Relaxed crystal structures

CaLaNiTaO6 (Pc), relaxed in r2SCAN+U:
{"group": "Pn", "cell": {"a": 5.528, "b": 5.639, "c": 7.863, "beta": 90.21}, "sites": [["La", "2a", 0.99, 0.7908, 0.251], ["Ca", "2a", 0.0106, 0.7003, 0.7478], ["Ni", "2a", 0.4979, 0.7511, -0.0009], ["Ta", "2a", -0.0013, 0.2525, 0.001], ["O", "2a", 0.091, 0.2269, 0.2434], ["O", "2a", 0.9154, 0.2789, 0.7555], ["O", "2a", 0.709, 0.0537, 0.0449], ["O", "2a", 0.2836, 0.4556, 0.9567], ["O", "2a", 0.194, 0.9644, 0.95], ["O", "2a", 0.7961, 0.536, 0.0457]]}

CaYNiTaO6 (Pc), relaxed in r2SCAN+U:
{"group": "Pn", "cell": {"a": 5.379, "b": 5.637, "c": 7.723, "beta": 90.84}, "sites": [["Y", "2a", 0.982, 0.8187, 0.251], ["Ca", "2a", 0.0168, 0.6947, 0.7455], ["Ni", "2a", 0.5007, 0.7474, -0.0032], ["Ta", "2a", 0.0016, 0.2569, -0.0031], ["O", "2a", 0.1011, 0.209, 0.2411], ["O", "2a", 0.8827, 0.2887, 0.7521], ["O", "2a", 0.7095, 0.0541, 0.0453], ["O", "2a", 0.3055, 0.4381, 0.9407], ["O", "2a", 0.1982, 0.9676, 0.9372], ["O", "2a", 0.8229, 0.5523, 0.0565]]}

La2NiGeO6 (P21/c), relaxed in r2SCAN+U:
{"group": "P2_1/n", "cell": {"a": 5.525, "b": 5.492, "c": 7.775, "beta": 89.79}, "sites": [["La", "4e", 0.9947, 0.023, 0.25], ["Ni", "2b", 0.5, 0, 0], ["Ge", "2c", 0, 0.5, 0], ["O", "4e", 0.0704, 0.4908, 0.2389], ["O", "4e", 0.7367, 0.2851, 0.0375], ["O", "4e", 0.2125, 0.2335, 0.9619]]}

MgNiScTaO6 (R3), relaxed in r2SCAN+U:
{"group": "R3", "cell": {"a": 5.182, "c": 14.086}, "sites": [["Ta", "3a", 0, 0, 0.157], ["Ni", "3a", 0, 0, 0.3595], ["Sc", "3a", 0, 0, 0.6545], ["Mg", "3a", 0, 0, 0.8663], ["O", "9b", 0.2944, -0.0031, 0.2565], ["O", "9b", 0.6784, 0.9803, 0.7611]]}

CaNdNiTaO6 (Pc), relaxed in r2SCAN+U:
{"group": "Pn", "cell": {"a": 5.47, "b": 5.654, "c": 7.81, "beta": 90.44}, "sites": [["Nd", "2a", 0.987, 0.8065, 0.251], ["Ca", "2a", 0.014, 0.6975, 0.7474], ["Ni", "2a", 0.4999, 0.7489, 0.9989], ["Ta", "2a", 0.0009, 0.2561, 0], ["O", "2a", 0.0958, 0.2219, 0.2434], ["O", "2a", 0.9061, 0.2823, 0.7546], ["O", "2a", 0.7098, 0.0548, 0.0457], ["O", "2a", 0.2935, 0.4483, 0.9515], ["O", "2a", 0.1954, 0.9646, 0.9471], ["O", "2a", 0.8067, 0.5418, 0.05]]}

CaLaNiTaO6 (P21), relaxed in r2SCAN+U:
{"group": "P2_1", "cell": {"a": 5.531, "b": 5.632, "c": 7.874, "beta": 90.26}, "sites": [["La", "2a", 0.7414, 0.041, -0.0001], ["Ca", "2a", 0.7627, 0.9526, 0.496], ["Ni", "2a", 0.2491, 0.0008, 0.7459], ["Ta", "2a", 0.749, 0.5003, 0.7357], ["O", "2a", 0.8315, 0.4812, 0.9924], ["O", "2a", 0.6529, 0.5339, 0.5032], ["O", "2a", 0.464, 0.2964, 0.7948], ["O", "2a", 0.0358, 0.7, 0.7057], ["O", "2a", 0.9434, 0.2119, 0.7014], ["O", "2a", 0.5435, 0.7809, 0.799]]}

CaYNiTaO6 (P21), relaxed in r2SCAN+U:
{"group": "P2_1", "cell": {"a": 5.375, "b": 5.625, "c": 7.751, "beta": 90.65}, "sites": [["Y", "2a", 0.7327, 0.066, 0.0025], ["Ca", "2a", 0.7639, 0.9434, 0.4983], ["Ni", "2a", 0.2479, 0.0013, 0.7506], ["Ta", "2a", 0.7554, 0.4992, 0.7435], ["O", "2a", 0.8652, 0.4573, 0.9958], ["O", "2a", 0.6527, 0.5361, 0.5057], ["O", "2a", 0.4555, 0.3062, 0.812], ["O", "2a", 0.0557, 0.6859, 0.7092], ["O", "2a", 0.9313, 0.2, 0.7024], ["O", "2a", 0.5603, 0.7885, 0.8169]]}

CaNdNiTaO6 (Pc), relaxed in PBE0:
{"group": "Pn", "cell": {"a": 5.464, "b": 5.654, "c": 7.801, "beta": 90.49}, "sites": [["Nd", "2a", 0.987, 0.8077, 0.251], ["Ca", "2a", 0.0144, 0.6981, 0.747], ["Ni", "2a", 0.5004, 0.7487, 0.9986], ["Ta", "2a", 0.0014, 0.2566, -0.0005], ["O", "2a", 0.096, 0.2208, 0.2427], ["O", "2a", 0.9053, 0.2831, 0.7546], ["O", "2a", 0.7111, 0.0549, 0.045], ["O", "2a", 0.2939, 0.4476, 0.9508], ["O", "2a", 0.1962, 0.9659, 0.9465], ["O", "2a", 0.8082, 0.5419, 0.0504]]}

CaNdNiTaO6 (P21), relaxed in r2SCAN+U:
{"group": "P2_1", "cell": {"a": 5.477, "b": 5.642, "c": 7.826, "beta": 90.41}, "sites": [["Nd", "2a", 0.7368, 0.054, 0.0009], ["Ca", "2a", 0.7623, 0.949, 0.4973], ["Ni", "2a", 0.2488, 0.0013, 0.7472], ["Ta", "2a", 0.7518, 0.5, 0.7385], ["O", "2a", 0.842, 0.4743, 0.9941], ["O", "2a", 0.6529, 0.5353, 0.5042], ["O", "2a", 0.4617, 0.2992, 0.8007], ["O", "2a", 0.0444, 0.6931, 0.707], ["O", "2a", 0.9382, 0.2066, 0.7022], ["O", "2a", 0.5495, 0.7833, 0.8047]]}

CaNdNiTaO6 (P-1), relaxed in r2SCAN+U:
{"group": "P-1", "cell": {"a": 5.475, "b": 5.642, "c": 7.831, "alpha": 90.17, "beta": 90.38, "gamma": 89.83}, "sites": [["Nd", "2i", 0.9872, 0.0551, 0.2513], ["Ca", "2i", 0.5131, 0.5501, 0.2478], ["Ni", "1d", 0.5, 0, 0], ["Ni", "1g", 0, 0.5, 0.5], ["Ta", "1c", 0, 0.5, 0], ["Ta", "1f", 0.5, 0, 0.5], ["O", "2i", 0.0966, 0.4754, 0.244], ["O", "2i", 0.4093, 0.9636, 0.2559], ["O", "2i", 0.714, 0.2998, 0.0524], ["O", "2i", 0.7971, 0.8057, 0.4591], ["O", "2i", 0.1919, 0.2062, 0.9546], ["O", "2i", 0.3026, 0.7162, 0.5567]]}
